Relaxed structures from a DFT study of Cl on S's site beside Cl on S's site in the same plane in free-standing monolayer 2H-WS2

They can include metastable forms and reference structures, such as a clean host or a free molecule. Learned potentials proposed many of the starting structures, and made any amorphous part.

A slab (Cl2S70W36, charge -1, net moment 1 μB), relaxed in r2SCAN+rVV10:
108
Lattice="19.0199 0 0 -9.5099 16.4717 0 0 0 19" pbc="T T F"
S -0.01 1.8 7.583
S 3.177 1.824 7.587
S 6.349 1.825 7.627
S 1.608 4.626 7.557
S 4.771 4.584 7.616
S 7.939 4.576 7.646
S -0.006 7.301 7.642
S 3.178 7.338 7.629
S 6.35 7.331 7.643
S 1.583 10.069 7.646
S 9.521 1.83 7.656
S 12.702 1.833 7.681
S 11.107 4.576 7.673
S 14.27 4.581 7.7
S -3.177 7.292 7.676
S 9.52 7.325 7.666
S 12.685 7.322 7.684
S -4.756 10.059 7.678
S -1.591 10.051 7.668
S 4.762 10.077 7.652
S 7.933 10.073 7.667
S 11.1 10.069 7.678
S -6.35 12.818 7.676
S -3.178 12.808 7.664
S -0.002 12.81 7.656
S 3.176 12.819 7.661
S 6.349 12.825 7.672
S 9.513 12.813 7.684
S -7.999 15.577 7.716
S -4.778 15.555 7.652
S -1.586 15.553 7.651
S 1.596 15.56 7.665
S 4.78 15.571 7.686
S 7.968 15.585 7.738
S 15.912 1.858 7.759
S -1.598 4.45 7.797
W 1.548 2.806 9.05
W 3.145 0.019 9.205
W 6.33 0.005 9.202
W 9.507 -0.001 9.217
W 12.686 -0.001 9.24
W 4.753 2.749 9.167
W 7.92 2.742 9.205
W 11.097 2.74 9.232
W 0.071 5.462 9.174
W 3.177 5.494 9.174
W 6.343 5.493 9.195
W 9.51 5.49 9.223
W 12.677 5.495 9.25
W -4.745 8.234 9.249
W -1.586 8.211 9.228
W 1.586 8.232 9.2
W 4.757 8.237 9.204
W 7.925 8.236 9.22
W 11.096 8.239 9.239
W -6.336 10.986 9.24
W -3.169 10.98 9.23
W 0.001 10.977 9.216
W 3.169 10.979 9.213
W 6.34 10.985 9.226
W 9.513 10.981 9.24
W -4.76 13.734 9.227
W -1.588 13.726 9.217
W 1.583 13.725 9.22
W 4.757 13.728 9.236
W -0.012 0.124 9.318
W -1.409 2.563 9.345
W 14.252 2.765 9.265
W 15.818 5.513 9.262
W 7.931 13.707 9.254
W 11.089 13.714 9.253
W 6.344 16.469 9.28
S 3.086 1.885 10.694
S 1.596 4.527 10.743
S 4.751 4.569 10.738
S 6.314 1.837 10.757
S 9.495 1.828 10.779
S 12.667 1.823 10.81
S 15.828 1.821 10.838
S 7.913 4.571 10.769
S 11.08 4.572 10.796
S 14.246 4.587 10.824
S -3.16 7.332 10.823
S 0.023 7.282 10.758
S 3.17 7.308 10.756
S 6.333 7.313 10.769
S 9.502 7.318 10.789
S 12.676 7.329 10.808
S -4.749 10.072 10.801
S -1.575 10.055 10.782
S 1.586 10.055 10.772
S 4.75 10.059 10.776
S 7.919 10.06 10.79
S 11.098 10.066 10.802
S -6.329 12.817 10.805
S -3.169 12.818 10.787
S -0.003 12.808 10.779
S 3.163 12.803 10.783
S 6.331 12.801 10.803
S 9.513 12.8 10.815
S 4.745 15.545 10.815
S 7.918 15.524 10.833
S -7.919 15.574 10.804
S -4.772 15.584 10.77
S -1.598 15.562 10.772
S 1.575 15.552 10.785
Cl -1.576 4.532 10.934
Cl -0.221 1.655 11.443

A slab (Cl2S70W36, charge -1, net moment 1 μB), relaxed in r2SCAN+rVV10:
108
Lattice="19.0199 0 0 -9.5099 16.4717 0 0 0 19" pbc="T T F"
S -0.007 1.828 7.427
S 3.167 1.849 7.459
S 6.347 1.83 7.501
S 9.523 1.831 7.528
S 1.59 4.609 7.483
S 4.763 4.582 7.503
S 7.935 4.574 7.523
S 11.107 4.573 7.546
S -0.005 7.285 7.539
S 3.171 7.327 7.518
S 6.344 7.322 7.519
S 9.518 7.317 7.532
S -1.585 10.043 7.538
S -4.75 10.053 7.533
S 1.583 10.057 7.524
S 4.756 10.065 7.519
S 7.926 10.061 7.519
S 11.101 10.058 7.525
S -6.337 12.803 7.504
S -3.168 12.803 7.516
S 0.002 12.805 7.521
S 3.172 12.812 7.521
S 6.337 12.808 7.512
S 9.511 12.8 7.504
S -7.942 15.544 7.46
S 7.915 15.545 7.483
S -4.762 15.558 7.495
S -1.58 15.554 7.514
S 1.595 15.56 7.529
S 4.769 15.572 7.532
S 12.712 1.837 7.551
S 15.948 1.882 7.644
S 14.274 4.581 7.573
S -3.167 7.287 7.55
S 12.688 7.315 7.55
S -1.583 4.422 7.725
W 3.136 0.015 9.028
W 18.993 0.032 8.985
W 4.749 2.744 9.048
W 1.541 2.774 8.975
W 6.331 0.001 9.063
W 7.922 2.739 9.08
W 11.102 2.736 9.104
W 14.26 2.768 9.139
W 0.052 5.476 9.106
W 3.179 5.49 9.07
W 6.342 5.489 9.076
W 9.51 5.488 9.095
W 12.679 5.492 9.122
W 15.81 5.513 9.147
W -4.745 8.236 9.112
W -1.583 8.213 9.11
W 1.586 8.229 9.091
W 4.757 8.235 9.082
W 7.926 8.235 9.086
W 11.096 8.238 9.098
W -6.338 10.986 9.083
W -3.17 10.98 9.089
W 0.002 10.976 9.087
W 3.171 10.979 9.082
W 6.342 10.982 9.08
W 9.512 10.981 9.077
W -7.927 13.728 9.052
W -4.761 13.73 9.065
W -1.587 13.724 9.078
W 1.586 13.723 9.084
W 4.76 13.727 9.082
W 7.931 13.722 9.065
W -0.001 16.469 9.085
W 3.181 16.469 9.1
W 6.363 16.456 9.104
W -1.329 2.521 9.279
S 3.09 1.847 10.575
S 6.316 1.825 10.629
S 1.607 4.529 10.639
S 4.756 4.56 10.626
S 7.917 4.568 10.645
S 3.177 7.311 10.645
S 6.339 7.316 10.644
S 1.59 10.064 10.647
S 4.758 10.066 10.643
S 7.927 10.07 10.643
S 11.094 10.077 10.649
S -6.348 12.833 10.633
S -3.178 12.822 10.639
S -0.003 12.811 10.644
S 3.174 12.809 10.643
S 6.351 12.816 10.64
S 9.519 12.82 10.627
S -7.973 15.612 10.584
S -4.791 15.577 10.608
S -1.6 15.557 10.636
S 1.582 15.55 10.65
S 7.97 15.569 10.631
S 9.5 1.823 10.651
S 12.677 1.816 10.679
S 15.852 1.797 10.696
S 11.081 4.57 10.668
S 14.243 4.581 10.703
S -3.169 7.343 10.698
S 0.02 7.31 10.665
S 9.505 7.322 10.655
S 12.673 7.333 10.672
S -4.757 10.081 10.656
S -1.581 10.065 10.653
S 4.768 15.544 10.656
Cl -1.59 4.583 10.792
Cl -0.276 2 11.573

A slab (Cl2S70W36, charge -1, net moment 1 μB), relaxed in r2SCAN+rVV10:
108
Lattice="19.0199 0 0 -9.5099 16.4717 0 0 0 19" pbc="T T F"
S -1.603 4.59 7.557
S 11.079 4.572 7.637
S 14.23 4.564 7.581
S 12.667 7.33 7.626
S -3.177 7.358 7.584
S -4.758 10.083 7.64
S 6.321 1.834 7.68
S 9.506 1.827 7.658
S 12.696 1.825 7.653
S 3.123 1.858 7.719
S 15.942 1.867 7.732
S 4.735 4.571 7.691
S 7.911 4.574 7.665
S 0.022 7.225 7.732
S 3.17 7.317 7.696
S 6.331 7.319 7.68
S 9.498 7.322 7.655
S -1.572 10.054 7.656
S 1.586 10.053 7.68
S 4.751 10.068 7.688
S 7.919 10.07 7.678
S 11.088 10.075 7.658
S -6.347 12.822 7.672
S -3.171 12.817 7.662
S 0.005 12.808 7.672
S 3.177 12.813 7.684
S 6.341 12.815 7.694
S 9.507 12.816 7.691
S -7.947 15.57 7.7
S -4.776 15.572 7.687
S -1.59 15.559 7.668
S 1.594 15.556 7.672
S 4.783 15.571 7.691
S 7.94 15.552 7.716
S -0.079 1.869 7.847
S 1.534 4.584 7.767
W 15.835 5.495 9.067
W 6.338 0.001 9.237
W 9.511 0.002 9.226
W 12.689 0.01 9.233
W 7.926 2.745 9.227
W 11.101 2.748 9.208
W 14.272 2.774 9.202
W 6.337 5.486 9.241
W 9.51 5.488 9.215
W 12.677 5.494 9.18
W -4.758 8.238 9.181
W -1.597 8.211 9.206
W 7.926 8.234 9.232
W 11.094 8.235 9.207
W -6.337 10.979 9.219
W -3.168 10.975 9.212
W -0.002 10.973 9.233
W 3.162 10.983 9.247
W 6.339 10.979 9.248
W 9.512 10.976 9.238
W -4.755 13.725 9.233
W -1.586 13.726 9.227
W 1.586 13.728 9.237
W 3.154 0.009 9.268
W 4.749 2.747 9.262
W 1.589 2.752 9.324
W -1.596 3.014 9.318
W -0.15 5.37 9.318
W 3.188 5.51 9.273
W 1.603 8.239 9.259
W 4.755 8.237 9.25
W -7.92 13.726 9.254
W 4.753 13.736 9.252
W 7.925 13.717 9.266
W 9.51 16.413 9.298
W 6.367 16.458 9.272
S 14.312 4.609 10.728
S -3.172 7.256 10.723
S 12.69 7.315 10.75
S 3.193 1.827 10.849
S 6.355 1.828 10.802
S 9.522 1.836 10.781
S 12.695 1.857 10.774
S 15.859 1.883 10.795
S 4.77 4.577 10.826
S 7.937 4.574 10.789
S 11.113 4.58 10.765
S -0.027 7.291 10.795
S 3.178 7.336 10.826
S 6.349 7.319 10.803
S 9.522 7.315 10.78
S -4.747 10.046 10.769
S -1.596 10.038 10.775
S 1.573 10.071 10.814
S 4.752 10.07 10.81
S 7.93 10.058 10.801
S 11.106 10.052 10.784
S -6.327 12.794 10.796
S -3.167 12.799 10.784
S -0.006 12.808 10.792
S 3.163 12.816 10.807
S 6.33 12.802 10.817
S 9.518 12.791 10.815
S -7.903 15.526 10.847
S 7.912 15.525 10.847
S -4.749 15.55 10.803
S -1.581 15.556 10.791
S 1.586 15.566 10.792
S 4.749 15.571 10.816
S 1.607 4.605 10.856
Cl 0.053 1.757 11.001
Cl -1.337 4.413 11.443

A slab (Cl2S70W36, charge -1, net moment 1 μB), relaxed in HSE06:
108
Lattice="18.9535 0 0 -9.4768 16.4142 0 0 0 19" pbc="T T F"
S 14.178 4.544 7.578
S -1.598 4.577 7.568
S 11.04 4.555 7.633
S -3.165 7.342 7.58
S 12.622 7.306 7.622
S -4.742 10.051 7.637
S 6.299 1.828 7.677
S 9.473 1.821 7.655
S 12.653 1.818 7.651
S 3.11 1.853 7.72
S 15.895 1.86 7.738
S 4.716 4.557 7.69
S 7.882 4.558 7.661
S 0.021 7.199 7.733
S 3.158 7.294 7.695
S 6.308 7.294 7.677
S 9.464 7.297 7.651
S -1.566 10.022 7.654
S 1.581 10.017 7.681
S 4.735 10.033 7.686
S 7.891 10.035 7.674
S 11.049 10.041 7.654
S -6.325 12.779 7.668
S -3.159 12.775 7.659
S 0.006 12.765 7.67
S 3.166 12.769 7.683
S 6.318 12.77 7.693
S 9.473 12.771 7.688
S -7.921 15.516 7.701
S -4.76 15.518 7.684
S -1.584 15.506 7.665
S 1.59 15.503 7.671
S 4.769 15.516 7.692
S 7.913 15.495 7.718
S -0.079 1.862 7.847
S 1.522 4.568 7.772
W 15.774 5.488 9.06
W 6.316 0.002 9.229
W 9.478 0.003 9.219
W 12.646 0.011 9.228
W 7.898 2.736 9.219
W 11.062 2.738 9.201
W 14.223 2.763 9.197
W 6.314 5.467 9.233
W 9.476 5.469 9.206
W 12.632 5.475 9.171
W -4.742 8.212 9.173
W -1.591 8.188 9.2
W 4.739 8.209 9.244
W 7.898 8.205 9.224
W 11.055 8.207 9.198
W -6.316 10.942 9.211
W -3.157 10.939 9.204
W -0.002 10.936 9.227
W 3.152 10.945 9.242
W 6.317 10.94 9.241
W 9.479 10.937 9.23
W -7.892 13.676 9.247
W -4.739 13.678 9.225
W -1.58 13.68 9.22
W 1.581 13.681 9.231
W 4.737 13.687 9.247
W 3.144 0.008 9.262
W 1.582 2.741 9.324
W 4.732 2.737 9.255
W -1.582 3.002 9.316
W -0.148 5.362 9.319
W 3.175 5.494 9.268
W 1.598 8.208 9.256
W 7.898 13.666 9.261
W 6.348 16.398 9.27
W 9.476 16.352 9.297
S 14.259 4.596 10.714
S -3.164 7.239 10.713
S 12.645 7.29 10.736
S 3.186 1.819 10.839
S 6.333 1.822 10.789
S 9.489 1.831 10.769
S 12.65 1.852 10.763
S 15.802 1.879 10.785
S 1.602 4.593 10.847
S 4.753 4.562 10.813
S 7.909 4.559 10.776
S 11.074 4.566 10.751
S -0.031 7.275 10.789
S 3.169 7.312 10.817
S 6.328 7.293 10.791
S 9.489 7.29 10.766
S -4.732 10.013 10.756
S -1.591 10.008 10.765
S 1.568 10.037 10.803
S 4.736 10.034 10.8
S 7.903 10.021 10.789
S 11.067 10.017 10.77
S -6.304 12.749 10.784
S 9.487 12.743 10.804
S -3.156 12.756 10.772
S -0.006 12.765 10.781
S 3.152 12.772 10.798
S 6.307 12.755 10.807
S -7.872 15.467 10.837
S -4.731 15.496 10.792
S -1.575 15.503 10.779
S 1.581 15.513 10.781
S 4.732 15.515 10.807
S 7.883 15.464 10.841
Cl 0.069 1.736 10.997
Cl -1.311 4.384 11.432

A slab (Cl2S70W36, charge -1, net moment 1 μB), relaxed in HSE06:
108
Lattice="18.9535 0 0 -9.4768 16.4142 0 0 0 19" pbc="T T F"
S -0.008 1.824 7.43
S 3.161 1.84 7.443
S -7.907 15.488 7.441
S 6.326 1.825 7.486
S 9.49 1.825 7.511
S 12.669 1.833 7.536
S 1.581 4.599 7.472
S 4.746 4.567 7.489
S 7.907 4.559 7.505
S 11.068 4.557 7.529
S -3.157 7.26 7.536
S -0.004 7.259 7.527
S 3.16 7.302 7.503
S 6.322 7.298 7.502
S 9.484 7.292 7.513
S 12.643 7.29 7.532
S -4.734 10.018 7.515
S -1.579 10.007 7.521
S 1.577 10.022 7.507
S 4.739 10.03 7.502
S 7.898 10.027 7.501
S 11.062 10.023 7.506
S -6.315 12.758 7.487
S -3.156 12.758 7.499
S 0.002 12.76 7.504
S 3.16 12.768 7.503
S 6.314 12.763 7.495
S 9.477 12.756 7.487
S -4.743 15.503 7.479
S -1.575 15.5 7.497
S 1.59 15.507 7.512
S 4.752 15.519 7.515
S 7.88 15.489 7.464
S 15.903 1.883 7.638
S 14.223 4.566 7.558
S -1.578 4.402 7.713
W 3.129 0.014 9.01
W 6.31 0.002 9.042
W 18.926 0.017 8.96
W 4.734 2.735 9.029
W 1.547 2.768 8.958
W -7.899 13.681 9.031
W -4.744 13.682 9.044
W 7.902 13.675 9.043
W 7.895 2.731 9.058
W 11.063 2.728 9.082
W 14.21 2.763 9.12
W 0.047 5.46 9.095
W 3.168 5.472 9.052
W 6.32 5.471 9.055
W 9.477 5.47 9.073
W 12.632 5.474 9.1
W 15.752 5.491 9.13
W -4.73 8.208 9.09
W -1.577 8.185 9.09
W 1.58 8.202 9.071
W 4.741 8.208 9.061
W 7.899 8.207 9.063
W 11.057 8.21 9.075
W -6.316 10.947 9.061
W -3.159 10.941 9.067
W 0.002 10.938 9.065
W 3.16 10.941 9.06
W 6.319 10.944 9.058
W 9.479 10.943 9.055
W -1.581 13.677 9.056
W 1.58 13.676 9.062
W 4.742 13.679 9.06
W 0 16.412 9.063
W 3.17 16.412 9.078
W 6.339 16.398 9.083
W -1.324 2.523 9.273
S 3.085 1.838 10.553
S 6.296 1.819 10.603
S 9.467 1.817 10.624
S 1.605 4.514 10.617
S 4.741 4.545 10.602
S 7.889 4.553 10.619
S 11.041 4.554 10.641
S 0.02 7.291 10.644
S 3.167 7.288 10.621
S 6.318 7.292 10.618
S 9.472 7.297 10.628
S 12.628 7.31 10.645
S -4.741 10.047 10.629
S -1.576 10.031 10.627
S 1.584 10.031 10.622
S 4.742 10.033 10.617
S 7.899 10.035 10.616
S 11.055 10.043 10.622
S -6.326 12.788 10.606
S -3.167 12.777 10.612
S -0.003 12.767 10.617
S 3.163 12.765 10.616
S 6.329 12.771 10.612
S 9.485 12.776 10.6
S -4.772 15.522 10.583
S -1.593 15.503 10.61
S 1.577 15.496 10.623
S 4.75 15.49 10.63
S 7.942 15.514 10.604
S -7.944 15.555 10.559
S 12.631 1.811 10.653
S 15.794 1.788 10.673
S 14.186 4.566 10.68
S -3.161 7.32 10.672
Cl -1.583 4.578 10.763
Cl -0.303 2.02 11.57

A slab (Cl2S70W36, charge -2), relaxed in r2SCAN+rVV10:
108
Lattice="19.0199 0 0 -9.5099 16.4717 0 0 0 19" pbc="T T F"
S -1.591 4.57 7.362
S 1.659 4.564 7.38
S 14.232 4.566 7.42
S -3.194 7.317 7.394
S 0.017 7.307 7.387
S 3.188 7.327 7.441
S -4.761 10.075 7.449
S -1.586 10.056 7.438
S 1.59 10.074 7.441
S 3.142 1.835 7.478
S 6.336 1.826 7.469
S 9.512 1.826 7.473
S 12.699 1.829 7.488
S 4.775 4.569 7.459
S 7.929 4.573 7.47
S 11.088 4.57 7.464
S 6.349 7.324 7.467
S 9.508 7.323 7.47
S 12.668 7.326 7.453
S 4.762 10.079 7.472
S 7.928 10.077 7.485
S 11.092 10.077 7.476
S -6.347 12.823 7.485
S -3.174 12.815 7.465
S 0.001 12.815 7.464
S 3.177 12.822 7.481
S 6.345 12.828 7.502
S 9.51 12.825 7.505
S -7.95 15.578 7.5
S -4.771 15.564 7.488
S -1.588 15.557 7.473
S 1.592 15.56 7.484
S 4.772 15.58 7.508
S 7.934 15.573 7.539
S 15.945 1.887 7.618
S -0.171 1.933 7.719
W 0.058 5.398 8.875
W 15.843 5.435 8.912
W 6.339 0.001 9.037
W 4.753 2.743 9.03
W 7.923 2.743 9.032
W 11.095 2.746 9.036
W 1.603 2.837 9.018
W 3.18 5.494 9.002
W 6.344 5.491 9.029
W 9.514 5.489 9.031
W 12.677 5.494 9.014
W -4.753 8.234 8.993
W -1.591 8.188 8.962
W 1.581 8.229 8.979
W 4.758 8.238 9.02
W 7.926 8.237 9.036
W 11.097 8.238 9.027
W -6.331 10.979 9.033
W -3.167 10.969 9.012
W -0.001 10.967 9.007
W 3.161 10.977 9.027
W 6.339 10.984 9.047
W -4.751 13.725 9.04
W -1.587 13.721 9.029
W 1.58 13.723 9.037
W -0.003 16.47 9.037
W 3.153 0.005 9.059
W 12.679 0.004 9.057
W 14.256 2.775 9.059
W 9.515 10.982 9.05
W -7.915 13.738 9.065
W 4.748 13.736 9.059
W 7.928 13.729 9.077
W 9.529 16.432 9.103
W 6.344 16.451 9.101
W -1.712 3.164 9.284
S -3.146 7.235 10.515
S -0.021 7.202 10.484
S -1.582 10.008 10.547
S 6.336 1.833 10.595
S 9.507 1.831 10.596
S 12.671 1.847 10.612
S 3.154 1.865 10.594
S 1.558 4.616 10.586
S 4.749 4.581 10.584
S 7.927 4.575 10.592
S 11.105 4.581 10.592
S 14.3 4.61 10.586
S 3.153 7.325 10.56
S 6.335 7.321 10.591
S 9.515 7.32 10.593
S 12.696 7.324 10.572
S -4.735 10.044 10.58
S 1.565 10.034 10.571
S 4.743 10.06 10.592
S 7.925 10.061 10.605
S 11.108 10.06 10.598
S -6.324 12.8 10.606
S -3.162 12.791 10.589
S -0.008 12.788 10.585
S 3.156 12.799 10.602
S 6.33 12.803 10.621
S 9.521 12.801 10.625
S -1.588 15.549 10.595
S -4.751 15.559 10.603
S 1.573 15.551 10.605
S 4.733 15.554 10.64
S 15.806 1.84 10.668
S -7.897 15.545 10.656
S 7.925 15.542 10.652
Cl -0.012 1.811 10.767
Cl -1.59 4.232 11.638

A slab (Cl2S70W36, charge -2, net moment 2 μB), relaxed in r2SCAN+rVV10:
108
Lattice="19.0199 0 0 -9.5099 16.4717 0 0 0 19" pbc="T T F"
S -1.601 4.558 7.418
S 1.612 4.59 7.444
S -3.188 7.331 7.424
S 0.012 7.316 7.433
S 3.129 1.839 7.518
S 6.333 1.83 7.502
S 9.515 1.83 7.508
S 12.712 1.832 7.524
S 4.756 4.572 7.496
S 7.924 4.573 7.503
S 11.094 4.568 7.497
S 14.251 4.556 7.468
S 3.178 7.329 7.484
S 6.341 7.321 7.499
S 9.508 7.318 7.5
S 12.673 7.321 7.482
S -4.76 10.077 7.482
S -1.587 10.073 7.471
S 1.587 10.079 7.479
S 4.755 10.075 7.504
S 7.924 10.069 7.512
S 11.092 10.071 7.503
S -6.349 12.823 7.515
S -3.178 12.826 7.498
S 0.001 12.825 7.497
S 3.176 12.826 7.513
S 6.339 12.82 7.529
S 9.507 12.815 7.53
S -7.957 15.571 7.542
S -4.782 15.573 7.524
S -1.59 15.566 7.507
S 1.596 15.568 7.519
S 4.779 15.581 7.541
S 7.933 15.557 7.565
S -0.117 1.876 7.704
S 15.978 1.893 7.661
W 1.559 2.852 9.05
W -0.009 5.443 8.954
W -3.159 5.492 8.953
W 3.166 5.503 9.048
W 12.686 5.494 9.044
W -4.748 8.236 9.028
W -1.591 8.21 9
W 1.578 8.238 9.026
W -3.17 10.981 9.043
W -0.003 10.98 9.042
W 3.14 0.007 9.098
W 6.334 0.007 9.071
W 9.508 0.004 9.072
W 12.687 0.009 9.092
W 4.75 2.748 9.061
W 7.922 2.744 9.066
W 11.103 2.745 9.07
W 14.275 2.773 9.093
W 6.336 5.49 9.061
W 9.513 5.487 9.062
W 4.751 8.238 9.056
W 7.924 8.232 9.065
W 11.098 8.234 9.055
W -6.335 10.978 9.062
W 3.16 10.983 9.062
W 6.335 10.977 9.075
W 9.512 10.974 9.077
W -7.924 13.727 9.095
W -4.757 13.731 9.073
W -1.589 13.73 9.061
W 1.582 13.73 9.071
W 4.749 13.736 9.091
W 7.924 13.713 9.105
W 6.359 16.443 9.135
W 9.505 16.4 9.152
W -1.543 3.061 9.27
S -0.033 7.249 10.549
S 6.332 1.837 10.631
S 9.51 1.836 10.63
S 12.686 1.849 10.647
S 3.131 1.879 10.618
S 1.531 4.627 10.631
S 4.742 4.581 10.619
S 7.924 4.577 10.624
S 11.11 4.582 10.622
S 14.316 4.617 10.604
S -3.139 7.267 10.566
S 3.15 7.33 10.605
S 6.333 7.319 10.623
S 9.516 7.317 10.622
S 12.698 7.322 10.603
S -4.738 10.05 10.609
S -1.585 10.031 10.584
S 1.565 10.05 10.609
S 4.741 10.06 10.626
S 7.923 10.055 10.633
S 11.106 10.055 10.626
S -6.328 12.796 10.636
S -3.166 12.801 10.622
S -0.009 12.801 10.619
S 3.156 12.804 10.636
S -4.758 15.564 10.638
S -1.59 15.557 10.629
S 1.577 15.559 10.638
S 15.859 1.856 10.673
S 6.326 12.792 10.651
S 9.516 12.787 10.655
S -7.902 15.526 10.69
S 7.911 15.507 10.698
S 4.741 15.555 10.674
Cl -0.029 1.691 10.916
Cl -1.546 4.235 11.582

A slab (Cl2S70W36, charge -2), relaxed in HSE06:
108
Lattice="18.9535 0 0 -9.4768 16.4142 0 0 0 19" pbc="T T F"
S 1.661 4.545 7.365
S -1.587 4.552 7.357
S 4.761 4.554 7.443
S 11.049 4.555 7.448
S 14.178 4.551 7.404
S -3.185 7.294 7.376
S 0.018 7.282 7.371
S 3.179 7.303 7.424
S 6.327 7.299 7.449
S 12.622 7.301 7.436
S -4.746 10.041 7.431
S -1.581 10.021 7.419
S 1.585 10.04 7.422
S -3.163 12.771 7.447
S 0.001 12.77 7.445
S 3.134 1.83 7.463
S 6.316 1.821 7.452
S 9.479 1.821 7.456
S 12.654 1.823 7.471
S 7.902 4.558 7.453
S 9.474 7.298 7.453
S 4.746 10.044 7.453
S 7.9 10.043 7.467
S 11.052 10.042 7.458
S -6.326 12.78 7.467
S 3.167 12.779 7.463
S 6.323 12.784 7.485
S 9.477 12.782 7.487
S -7.925 15.526 7.485
S -4.755 15.511 7.471
S -1.582 15.503 7.455
S 1.588 15.507 7.466
S 4.758 15.527 7.494
S 7.906 15.518 7.524
S 15.896 1.886 7.612
S -0.181 1.94 7.711
W 0.065 5.379 8.853
W 15.78 5.42 8.892
W -1.587 8.161 8.939
W 3.143 0.007 9.039
W 6.317 0.002 9.015
W 9.474 -0.002 9.015
W 12.635 0.006 9.036
W 4.739 2.734 9.009
W 7.896 2.734 9.01
W 11.055 2.737 9.014
W 1.605 2.826 9.001
W 14.201 2.766 9.041
W 3.172 5.477 8.982
W 6.324 5.473 9.007
W 9.479 5.471 9.01
W 12.631 5.477 8.993
W -4.739 8.207 8.971
W 1.577 8.201 8.956
W 4.742 8.211 8.998
W 7.898 8.209 9.013
W 11.056 8.21 9.005
W -6.31 10.943 9.01
W -3.156 10.932 8.988
W -0.001 10.929 8.983
W 3.151 10.94 9.004
W 6.317 10.947 9.024
W 9.481 10.945 9.027
W -7.888 13.69 9.042
W -4.735 13.677 9.017
W -1.581 13.673 9.005
W 1.575 13.675 9.014
W 4.732 13.688 9.038
W 7.9 13.68 9.056
W 6.325 16.392 9.084
W 9.49 16.378 9.085
W -1.72 3.16 9.28
S -3.137 7.214 10.489
S -0.019 7.179 10.455
S 3.143 7.303 10.534
S 12.65 7.301 10.546
S -1.576 9.974 10.519
S 1.56 10 10.543
S 6.316 1.827 10.569
S 9.474 1.825 10.57
S 12.623 1.841 10.587
S 3.15 1.858 10.571
S 1.556 4.604 10.561
S 4.735 4.566 10.558
S 7.899 4.56 10.566
S 11.065 4.566 10.566
S 14.247 4.597 10.562
S 6.313 7.297 10.564
S 9.482 7.296 10.567
S -4.72 10.011 10.552
S 4.727 10.026 10.565
S 7.897 10.027 10.578
S 11.068 10.026 10.571
S -3.151 12.746 10.561
S -0.008 12.743 10.557
S -6.302 12.756 10.579
S 3.144 12.754 10.575
S 6.307 12.758 10.595
S 9.489 12.756 10.598
S -7.869 15.491 10.629
S -4.733 15.504 10.577
S -1.582 15.495 10.568
S 1.568 15.497 10.578
S 4.715 15.499 10.615
S 7.896 15.484 10.629
Cl -0.007 1.81 10.732
S 15.74 1.831 10.651
Cl -1.59 4.192 11.643

A slab (Cl2S70W36, charge -2, net moment 2 μB), relaxed in HSE06:
108
Lattice="18.9535 0 0 -9.4768 16.4142 0 0 0 19" pbc="T T F"
S -1.597 4.533 7.427
S 1.616 4.582 7.418
S -3.175 7.311 7.41
S 0.013 7.296 7.415
S 3.124 1.829 7.496
S 6.315 1.824 7.487
S 9.485 1.824 7.496
S 12.672 1.825 7.517
S 14.201 4.532 7.46
S 4.744 4.558 7.479
S 7.9 4.557 7.488
S 11.057 4.551 7.486
S 3.17 7.308 7.467
S 6.322 7.297 7.484
S 9.477 7.293 7.486
S 12.631 7.296 7.47
S -4.743 10.044 7.469
S -1.58 10.042 7.457
S 1.584 10.046 7.465
S 4.74 10.041 7.489
S 7.898 10.034 7.498
S 11.055 10.036 7.489
S -6.326 12.779 7.502
S -3.165 12.783 7.485
S 0.002 12.783 7.484
S 3.166 12.782 7.501
S 6.316 12.774 7.517
S 9.475 12.77 7.517
S -7.933 15.517 7.532
S -4.765 15.518 7.51
S -1.582 15.512 7.494
S 1.594 15.515 7.509
S 4.765 15.526 7.533
S 7.905 15.499 7.557
S -0.121 1.872 7.692
S 15.935 1.889 7.669
W 0.005 5.426 8.928
W -3.153 5.486 8.939
W 4.734 2.739 9.038
W 7.896 2.736 9.047
W 1.563 2.849 9.015
W 3.158 5.487 9.024
W 6.317 5.472 9.041
W 9.481 5.468 9.044
W 12.643 5.475 9.028
W -4.73 8.209 9.011
W -1.583 8.186 8.982
W 1.574 8.21 9.005
W 4.738 8.21 9.036
W 7.898 8.204 9.046
W 11.061 8.206 9.037
W -6.312 10.941 9.044
W -3.157 10.945 9.025
W -0.001 10.944 9.024
W 3.151 10.945 9.044
W -1.582 13.683 9.044
W 3.13 0.008 9.079
W 6.312 0.008 9.052
W 9.476 0.004 9.055
W 12.644 0.009 9.08
W 11.065 2.736 9.055
W 14.227 2.759 9.086
W 6.314 10.938 9.058
W 9.481 10.935 9.059
W -7.895 13.678 9.078
W -4.74 13.684 9.055
W 1.578 13.683 9.055
W 4.733 13.685 9.076
W 7.896 13.661 9.089
W 9.467 16.343 9.141
W 6.339 16.38 9.125
W -1.527 3.042 9.276
S -0.029 7.223 10.521
S -3.127 7.252 10.547
S 6.308 1.833 10.605
S 9.476 1.83 10.609
S 12.64 1.841 10.631
S 3.118 1.878 10.588
S 1.528 4.61 10.6
S 4.726 4.566 10.591
S 7.897 4.562 10.601
S 11.071 4.568 10.6
S 14.264 4.605 10.584
S 3.141 7.305 10.579
S 6.312 7.294 10.599
S 9.484 7.292 10.599
S 12.655 7.298 10.581
S -4.721 10.017 10.586
S -1.578 9.998 10.561
S 1.561 10.014 10.585
S 4.726 10.024 10.603
S 7.897 10.019 10.61
S 11.069 10.019 10.604
S 6.304 12.744 10.63
S 9.486 12.74 10.633
S -6.304 12.752 10.614
S -3.155 12.758 10.599
S -0.008 12.756 10.597
S 3.146 12.758 10.615
S -4.741 15.512 10.614
S -1.585 15.504 10.607
S 1.572 15.504 10.619
S 15.8 1.844 10.661
S 7.883 15.442 10.68
S -7.872 15.471 10.667
S 4.724 15.496 10.657
Cl -0.046 1.667 10.909
Cl -1.551 4.191 11.59
